Relaxed structures: amorphous Ge7Se78Te15

A learned potential made each cell by melting and quenching, and DFT then relaxed it at 0 K.

A cell of the glass, with its volume free (Ge7Se78Te15), relaxed in r2SCAN+rVV10:
100
Lattice="14.66 0 0 0 14.66 0 0 0 14.66" pbc="T T T"
Se 2.147 3.363 0.128
Se 7.279 13.448 0.249
Se 11.998 3.197 0.331
Se 11.995 8.838 0.337
Se 4.102 7.536 0.476
Se 5.375 9.576 0.548
Se 5.942 0.766 0.582
Te 10.415 6.882 0.561
Te 11.531 0.687 0.856
Se 8.135 4.077 1.027
Se 5.792 4.342 1.136
Ge 0.901 1.746 1.353
Se 10.717 12.314 1.512
Se 1.876 9.058 2.026
Se 14.434 12.384 1.967
Se 9.395 1.09 2.379
Se 7.041 12.657 2.47
Se 2.472 0.519 2.642
Se 13.504 6.762 2.676
Te 7.453 6.981 2.71
Te 3.175 11.123 2.689
Se 14.053 2.842 2.905
Ge 9.221 13.486 3.021
Te 1.101 5.656 3.221
Se 8.425 9.252 3.202
Ge 12.408 12.123 3.194
Se 10.698 4.598 3.364
Se 11.998 9.856 3.765
Se 5.173 7.465 3.91
Se 1.083 11.942 3.922
Se 12.034 6.327 4.415
Te 1.989 7.975 4.416
Te 6.379 2.126 4.479
Se 4.392 3.731 4.527
Te 1.05 0.127 4.723
Te 8.62 4.915 4.758
Se 12.109 13.768 4.834
Se 0.66 2.698 4.898
Se 5.097 14.583 4.912
Se 9.785 12.911 5.258
Ge 7.727 9.576 5.475
Se 7.128 11.809 5.617
Se 10.249 2.759 5.83
Se 6.051 7.903 6.044
Te 12.927 9.332 6.037
Se 1.552 6.151 6.8
Ge 4.294 3.599 6.908
Se 9.241 8.47 7.013
Se 4.628 0.056 7.195
Se 13.307 1.474 7.297
Se 0.729 11.38 7.349
Se 9.345 1.347 7.368
Se 10.93 10.013 7.523
Se 2.977 1.715 7.591
Se 6.54 3.289 7.642
Se 2.26 9.569 7.739
Se 13.045 5.179 7.927
Se 3.563 5.553 8.05
Se 12.701 12.732 8.327
Se 0.85 7.764 8.368
Te 5.577 10.651 8.603
Se 11.84 0.183 8.679
Se 14.063 3.215 8.688
Se 1.629 13.111 8.667
Se 9.173 12.698 9.166
Se 9.509 2.728 9.321
Se 11.285 5.736 9.393
Se 7.516 6.273 9.529
Se 4.568 8.557 9.638
Se 7.413 14.261 9.619
Se 6.095 4.374 9.715
Se 4.552 12.239 10.314
Se 8.856 10.827 10.46
Se 12.762 9.064 10.718
Se 1.1 12.445 10.836
Se 8.395 1.259 10.871
Se 2.657 3.638 10.884
Se 6.299 7.657 10.946
Te 13.163 12.441 11.037
Se 0.861 5.172 11.215
Te 12.453 6.55 11.523
Se 1.864 8.898 11.749
Se 9.363 4.159 12.257
Se 5.783 12.196 12.335
Se 14.515 1.465 12.38
Se 3.424 0.275 12.515
Te 11.828 3.243 12.458
Ge 14.304 9.366 12.5
Se 9.946 11.211 12.56
Ge 2.096 2.23 12.693
Se 1.918 6.75 12.679
Se 5.444 1.387 13.065
Te 8.8 7.585 13.095
Se 14.074 11.507 13.433
Se 8.342 2.704 13.792
Se 8.342 10.011 13.77
Se 4.317 11.274 13.925
Se 5.14 5.7 14.004
Se 13.95 7.692 14.181
Se 14.492 0.23 14.403

A cell of the glass, with its volume free (Ge7Se78Te15), relaxed in r2SCAN+rVV10:
100
Lattice="14.7139 0 0 0 14.7139 0 0 0 14.7139" pbc="T T T"
Ge 2.144 10.156 0.12
Te 12.487 10.589 0.132
Se 0.682 1.815 0.457
Se 9.545 6.874 0.546
Se 13.747 5.929 0.609
Se 5.694 2.34 0.679
Se 3.025 4.92 0.683
Te 0.607 13.346 0.745
Se 3.774 8.632 1.039
Se 4.193 0.658 1.289
Se 7.914 1.809 1.252
Se 11.306 14.673 1.525
Se 0.435 10.834 1.639
Se 7.518 13.455 1.741
Se 8.468 8.611 1.769
Se 13.017 4.132 1.994
Se 11.864 8.905 2.021
Se 6.598 11.254 2.24
Te 14.147 7.748 2.347
Te 2.595 6.862 2.413
Te 10.897 12.381 2.473
Se 0.199 2.996 2.605
Se 14.545 14.126 3.125
Se 3.574 1.258 3.503
Se 5.552 4.792 3.614
Se 5.628 7.13 3.576
Te 11.758 1.339 3.707
Te 8.073 2.862 3.663
Se 3.111 12.253 3.668
Se 7.956 7.689 3.842
Te 13.269 12.224 4.053
Se 9.428 0.949 4.634
Ge 6.825 11.438 4.586
Se 1.634 9.256 4.73
Ge 4.222 14.014 4.737
Se 6.57 13.741 5.194
Se 8.969 10.633 5.336
Ge 3.328 10.729 5.452
Se 5.48 9.776 5.589
Se 11.89 3.637 5.74
Se 0.126 1.034 5.878
Ge 5.541 4.564 6.041
Se 14.205 4.573 6.118
Se 4.057 2.711 6.371
Se 9.885 12.531 6.374
Se 2.015 5.864 6.54
Se 7.705 3.719 6.682
Ge 1.273 8.04 6.764
Se 1.083 13.857 6.841
Se 3.417 14.236 6.976
Se 10.607 6.341 7.183
Se 13.628 8.297 7.206
Se 4.966 6.455 7.336
Se 13.707 10.62 7.534
Se 7.143 7.471 7.596
Se 2.861 11.311 7.743
Se 10.955 0.673 7.809
Te 0.299 2.832 7.803
Se 11.222 3.006 7.938
Ge 8.474 5.567 7.984
Te 10.293 8.587 8.278
Se 2.699 9.023 8.405
Se 3.589 2.743 8.668
Se 9.627 12.171 8.687
Se 12.916 14.444 8.709
Se 5.941 12.147 8.786
Se 5.866 2.286 9.451
Se 7.808 13.409 9.49
Te 1.508 5.136 9.727
Se 14.389 10.938 9.761
Se 6.186 10.095 9.933
Te 9.292 2.662 10.346
Se 8.405 5.094 10.319
Se 12.448 6.085 10.497
Se 14.704 6.926 10.722
Se 11.153 7.951 10.712
Te 3.335 13.586 10.663
Se 0.442 1.506 10.818
Se 12.399 11.494 10.878
Se 12.552 13.865 10.945
Se 4.516 9.737 11.519
Se 1.562 3.428 11.744
Te 5.468 2.043 11.912
Se 5.325 14.202 12.123
Se 1.416 14.48 12.068
Se 4.86 5.674 12.179
Se 0.997 9.844 12.736
Se 12.914 3.546 12.821
Se 9.283 2.449 12.855
Te 6.614 7.239 13.03
Se 2.793 5.974 13.343
Se 13.796 8.698 13.373
Se 9.937 12.665 13.379
Se 10.81 4.102 13.637
Se 10.145 10.325 13.647
Se 5.253 10.637 13.585
Se 13.337 1.594 14.161
Se 7.765 13.194 14.153
Se 3.488 12.058 14.338
Se 7.737 5.53 14.632

A cell of the glass, with its volume free (Ge7Se78Te15), relaxed in r2SCAN+rVV10:
100
Lattice="14.8041 0 0 0 14.8041 0 0 0 14.8041" pbc="T T T"
Se 9.769 5.626 0.166
Se 7.393 9.384 0.171
Se 8.209 2.103 0.431
Se 12.077 2.182 0.472
Se 7.762 4.458 0.505
Se 12.598 7.212 1.341
Se 13.514 5.041 1.446
Se 10.77 9.876 1.411
Te 4.932 2.279 1.541
Se 1.049 13.013 1.62
Se 2.396 5.008 1.78
Se 12.569 11.456 1.817
Se 3.002 14.229 2.128
Se 2.525 2.645 2.177
Se 6.13 13.042 2.227
Se 8.412 12.564 2.25
Te 1.433 10.679 2.51
Te 10.307 3.803 2.954
Se 0.449 5.267 3.018
Te 4.473 10.162 3.083
Se 6.883 9.035 3.342
Se 3.297 7.896 3.352
Te 13.234 14.767 3.548
Se 10.467 9.586 3.707
Ge 8.378 10.768 3.857
Se 8.705 5.55 4.042
Se 8.511 1.26 4.415
Se 12.205 4.062 4.623
Se 11.326 13.617 4.757
Se 4.911 1.388 4.861
Se 5.146 5.761 5.069
Se 0.884 11.199 5.051
Se 1.857 13.294 5.126
Se 6.659 14.652 5.158
Se 0.131 0.15 5.391
Se 14.567 7.596 5.565
Se 10.193 0.592 5.849
Se 1.989 4.968 5.833
Te 3.163 7.276 5.924
Se 8.204 11.924 5.947
Se 9.946 6.113 5.962
Se 12.7 8.64 6.444
Se 10.823 3.982 6.556
Se 5.973 4.469 6.811
Se 7.561 7.697 6.752
Se 4.617 2.508 6.916
Te 14.57 5.216 7.062
Se 5.778 9.243 7.269
Te 10.12 10.944 7.339
Se 14.168 12.441 7.737
Se 4.556 12.993 7.747
Se 2.899 14.674 8.014
Se 0.362 2.711 8.109
Se 0.178 10.419 8.601
Te 6.521 14.255 8.746
Se 13.11 9.009 8.763
Ge 8.565 7.924 8.918
Se 3.529 6.384 9.043
Se 10.53 6.757 9.222
Ge 5.112 8.213 9.298
Se 8.817 10.255 9.395
Se 1.472 7.462 9.525
Se 14.582 13.933 9.498
Te 9.448 4.165 9.628
Se 9.005 1.444 9.803
Se 3.894 3.151 9.969
Se 11.86 3.572 10.043
Se 12.377 14.678 10.008
Ge 1.475 3.062 10.128
Ge 3.529 0.785 10.164
Se 6.883 7.121 10.417
Te 11.141 12.508 10.364
Se 4.171 9.933 10.588
Se 5.347 14.312 11.034
Ge 2.436 8.56 11.434
Se 1.512 1.027 11.452
Se 0.479 4.796 11.454
Se 9.685 0.802 11.947
Se 13.097 7.865 12.506
Se 1.007 10.054 12.595
Se 7.522 10.108 12.642
Te 11.603 3.408 12.665
Se 9.555 6.394 12.66
Te 10.665 8.662 12.722
Se 10.641 12.03 12.882
Se 2.985 6.789 12.961
Se 8.284 12.28 12.983
Se 7.623 1.283 13.132
Se 2.311 13.247 13.079
Te 14.276 3.197 13.172
Se 2.882 10.995 13.772
Se 4.503 1.515 13.923
Se 13.501 13.963 13.966
Se 13.521 11.611 14.5
Se 6.128 7.501 14.653
Se 14.025 8.319 14.663
Se 5.476 12.435 14.74
Ge 3.827 14.158 14.652
Se 3.779 8.07 14.755
Te 11.183 14.685 14.766

A cell of the glass, with its volume free (Ge7Se78Te15), relaxed in r2SCAN+rVV10:
100
Lattice="14.5937 0 0 0 14.5937 0 0 0 14.5937" pbc="T T T"
Se 3.157 3.048 0.244
Se 10.938 12.078 0.304
Se 6.83 1.539 0.572
Se 0.621 10.17 0.718
Te 9.413 1.078 1.013
Se 14.391 13.688 1.01
Se 8.91 13.101 1.123
Se 13.885 4.338 1.174
Se 9.662 8.777 1.228
Se 3.937 9.099 1.241
Se 5.81 14.156 1.337
Se 11.235 10.452 1.944
Se 7.984 5.112 2.235
Se 0.709 8.485 2.329
Se 1.7 14.214 2.281
Se 2.801 3.681 2.448
Se 12.226 5.655 2.471
Se 14.407 2.588 2.601
Se 6.301 6.715 2.563
Te 12.274 1.1 2.655
Te 4.49 11.215 2.785
Se 4.967 2.701 3.227
Se 7.643 10.34 3.379
Se 2.212 12.183 3.382
Te 14.134 9.945 4.149
Se 10.847 2.753 4.156
Ge 7.223 8.169 4.308
Se 7.397 1.708 4.371
Se 12.301 4.571 4.517
Se 1.617 6.193 4.871
Se 9.51 13.208 5.006
Se 9.158 7.204 5.242
Se 4.392 3.484 5.347
Te 8.314 4.724 5.294
Ge 7.633 11.776 5.341
Se 5.526 12.912 5.322
Se 12.751 8.243 5.392
Se 10.917 11.333 5.36
Se 5.19 8.053 5.534
Ge 6.242 0.537 5.978
Se 14.339 13.799 6.057
Se 0.769 4.466 6.223
Se 4.043 1.424 6.445
Se 2.406 9.826 6.477
Ge 1.494 7.701 6.743
Se 7.886 10.374 7.215
Se 13.996 11.79 7.202
Se 6.76 4.844 7.302
Te 5.221 9.891 7.34
Se 10.458 2.793 7.386
Se 0.571 0.846 7.517
Se 13.82 7.97 7.504
Se 11.654 11.656 7.582
Se 2.51 4.348 7.781
Se 7.641 0.389 7.88
Se 11.23 0.654 7.92
Se 9.951 7.178 8.396
Se 2.654 6.609 8.531
Ge 8.433 5.416 8.895
Se 5.87 8.212 9.338
Te 13.299 1.065 9.382
Se 9.512 3.36 9.525
Ge 6.146 0.151 9.655
Se 4.07 1.374 9.657
Se 2.221 10.091 9.668
Se 5.406 12.472 9.776
Se 14.401 5.712 9.942
Se 12.258 4.83 9.961
Se 1.564 12.272 10.328
Se 9.04 11.498 10.397
Se 5.863 4 10.522
Se 10.955 6.739 10.503
Se 12.32 10.031 10.629
Se 12.539 12.397 10.791
Se 7.18 5.98 10.865
Ge 3.636 12.932 11.303
Se 7.672 0.764 11.364
Se 2.781 4.456 11.442
Se 11.247 1.26 11.511
Te 5.174 9.653 11.58
Se 10.409 13.057 11.62
Se 2.641 8.823 11.666
Se 3.65 0.629 11.89
Se 14.003 9.188 11.976
Se 0.558 4.936 12.093
Se 8.025 10.402 12.174
Se 6.461 2.58 12.346
Te 0.435 1.545 12.619
Te 4.032 6.237 12.856
Se 12.564 1.88 13.307
Se 0.393 13.637 13.338
Te 10.268 8.264 13.433
Se 4.033 11.789 13.36
Te 10.058 4.157 13.731
Te 12.063 6.175 13.721
Te 6.547 12.515 14.056
Se 13.184 9.687 14.197
Se 5.03 4.397 14.364
Se 8.089 5.499 14.418
Te 5.889 8.498 14.379

A cell of the glass, with its volume free (Ge7Se78Te15), relaxed in r2SCAN+rVV10:
100
Lattice="14.6612 0 0 0 14.6612 0 0 0 14.6612" pbc="T T T"
Se 9.573 3.396 0.174
Se 7.608 9.046 0.205
Se 5.365 3.595 0.286
Se 2.807 0.633 0.391
Se 1.044 4.561 0.421
Se 6.998 6.736 0.368
Te 0.151 11.502 0.653
Se 11.569 0.725 0.9
Se 12.382 2.944 1.32
Se 5.794 9.928 1.375
Se 11.361 12.284 1.419
Se 8.192 14.457 1.367
Ge 4.107 2.188 1.708
Se 5.953 13.818 1.655
Se 10.715 7.993 1.984
Se 14.415 2.005 2.088
Se 12.703 6.72 2.157
Ge 9.474 12.963 2.744
Se 3.071 7.276 2.78
Se 2.964 3.838 3.012
Te 2.569 9.784 2.981
Se 12.929 12.943 3.05
Se 9.583 4.647 3.248
Se 5.146 0.706 3.26
Se 8.216 11.004 3.378
Se 5.297 7.055 3.531
Se 13.226 10.64 3.834
Se 7.561 3.73 3.93
Te 9.344 7.125 3.945
Se 13.981 7.549 3.937
Se 10.363 14.063 4.658
Se 1.592 0.641 4.926
Se 4.235 3.365 4.949
Se 13.33 2.45 5.103
Se 5.202 12.171 5.054
Se 8.111 14.617 5.175
Se 2.284 10.223 5.432
Se 8.832 10.89 5.638
Se 4.973 6.533 5.795
Se 14.176 0.329 5.915
Se 13.068 6.481 5.858
Se 11.169 2.613 5.991
Te 14.444 10.826 6.043
Ge 7.259 12.588 6.213
Ge 2.48 2.432 6.259
Te 7.912 2.854 6.363
Se 11.491 7.932 6.745
Se 3.876 13.267 6.654
Se 0.916 4.15 6.84
Se 5.084 8.603 6.921
Se 8.141 5.172 7.536
Se 7.306 8.754 7.654
Se 2.528 5.437 8.034
Se 11.883 3.656 8.081
Se 3.642 1.739 8.212
Se 6.945 12.841 8.521
Se 10.206 0.25 8.634
Te 4.496 11.806 8.636
Se 12.648 8.66 8.745
Se 1.429 11.14 8.675
Ge 9.822 4.438 9.02
Se 12.093 10.906 9.05
Se 8.146 1.237 9.261
Se 9.747 10.95 9.274
Ge 3.048 3.664 9.513
Se 0.275 1.386 9.66
Se 1.309 9.061 9.738
Se 7.305 7.723 9.777
Se 10.534 6.379 10.205
Se 1.724 14.332 10.4
Se 12.739 5.499 10.594
Se 11.177 14.094 10.593
Se 8.818 3.027 10.721
Se 5.01 4.072 10.749
Se 1.098 3.23 10.896
Se 3.344 9.356 10.991
Se 6.867 9.549 11.196
Se 0.348 12.55 11.211
Se 4.06 7.159 11.362
Ge 9.105 10.327 11.52
Te 4.929 1.59 11.618
Te 12.41 1.661 11.597
Te 13.79 9.655 12.033
Te 4.879 12.749 11.973
Te 7.489 13.687 12.08
Se 10.346 8.593 12.603
Se 12.787 4.445 12.7
Se 7.281 5.864 12.894
Te 9.811 5.145 12.995
Se 1.221 5.879 13.199
Se 8.935 11.956 13.267
Te 10.243 1.249 13.394
Te 14.066 13.534 13.436
Se 6.448 1.998 13.599
Se 3.449 6.694 13.559
Se 0.985 9.636 13.8
Se 11.878 9.837 13.856
Se 3.671 12.318 14.205
Te 0.755 1.98 14.356
Se 4.04 10.009 14.432

A cell of the glass, with its volume free (Ge7Se78Te15), relaxed in r2SCAN+rVV10:
100
Lattice="14.5988 0 0 0 14.5988 0 0 0 14.5988" pbc="T T T"
Se 9.381 3.739 0.154
Se 9.951 13.588 0.171
Se 3.751 2.835 0.424
Se 0.345 6.453 0.49
Se 9.105 11.396 0.573
Se 3.102 12.974 0.793
Se 9.998 8.51 1.016
Se 13.517 14.33 0.956
Ge 5.24 13.516 1.21
Se 11.091 4.986 1.37
Se 2.493 9.571 1.669
Se 12.083 9.284 1.801
Se 2.131 2.571 2.137
Ge 1.699 7.363 2.214
Se 0.472 10.59 2.194
Se 9.645 6.571 2.299
Se 3.688 5.967 2.366
Se 5.306 1.009 2.47
Se 13.22 2.506 2.569
Se 7.597 1.61 2.725
Se 6.274 11.934 2.672
Se 7.387 3.906 2.873
Se 11.037 1.492 3.312
Te 12.839 6.286 3.59
Se 9.29 12.981 3.649
Te 5.923 7.719 3.725
Se 11.631 12.641 3.763
Se 0.404 13.47 3.833
Se 11.827 10.303 3.924
Te 3.069 4.086 4.009
Se 0.443 7.362 4.243
Se 13.709 3.906 4.299
Se 7.949 9.189 4.363
Te 4.223 12.024 4.41
Se 1.134 11.266 4.499
Se 3.431 1.118 5.217
Te 6.078 3.501 5.259
Se 10.896 2.15 5.487
Te 5.832 14.116 5.463
Se 9.949 4.387 5.64
Te 0.434 0.403 5.847
Se 4.758 7.136 5.931
Te 8.401 12.457 6.03
Se 8.555 7.662 6.109
Se 2.87 8.488 6.306
Se 10.769 7.964 6.659
Se 2.503 12.278 6.803
Se 8.058 4.066 6.918
Se 6.027 10.389 7.126
Se 12.811 10.638 7.065
Se 12.75 14.568 7.083
Se 13.698 5.584 7.426
Ge 3.839 1.624 7.496
Ge 3.677 10.394 7.544
Se 4.72 3.802 7.648
Se 9.359 14.313 7.65
Se 1.324 4.952 7.662
Se 10.716 9.924 8.034
Se 5.35 14.422 8.042
Te 13.531 12.564 8.467
Se 1.781 1.394 8.737
Se 13.534 7.558 8.729
Se 7.012 10.318 9.258
Se 8.226 13.426 9.508
Te 12.42 2.73 9.56
Se 1.549 3.571 9.581
Se 9.786 6.247 9.585
Te 9.76 2.284 9.775
Se 3.157 10.328 9.849
Se 6.617 8.1 9.988
Ge 11.996 6.634 10.304
Se 3.533 6.353 10.404
Se 10.028 12.328 10.713
Se 6.123 2.315 10.767
Ge 4.404 8.525 10.751
Se 14.021 14.513 11.052
Te 4.353 0.575 11.249
Se 12.77 4.613 11.307
Se 13.053 9.836 11.258
Se 1.456 6.681 11.441
Se 1.246 13.142 11.366
Se 9.257 10.295 11.529
Se 9.668 0.894 11.987
Te 9.546 5.257 12.062
Se 5.838 13.271 12.125
Se 11.902 8.029 12.245
Se 6.979 5.502 12.385
Se 0.545 9.751 12.392
Se 14.586 1.758 12.517
Se 6.524 3.277 12.932
Se 4.047 9.276 12.998
Se 2.524 3.798 13.263
Se 7.801 10.819 13.316
Se 0.682 11.863 13.347
Ge 2.212 6.119 13.642
Te 11.049 2.01 13.736
Te 12.274 12.727 13.944
Se 6.65 14.349 14.04
Se 4.293 7.254 14.152
Se 0.789 0.476 14.317
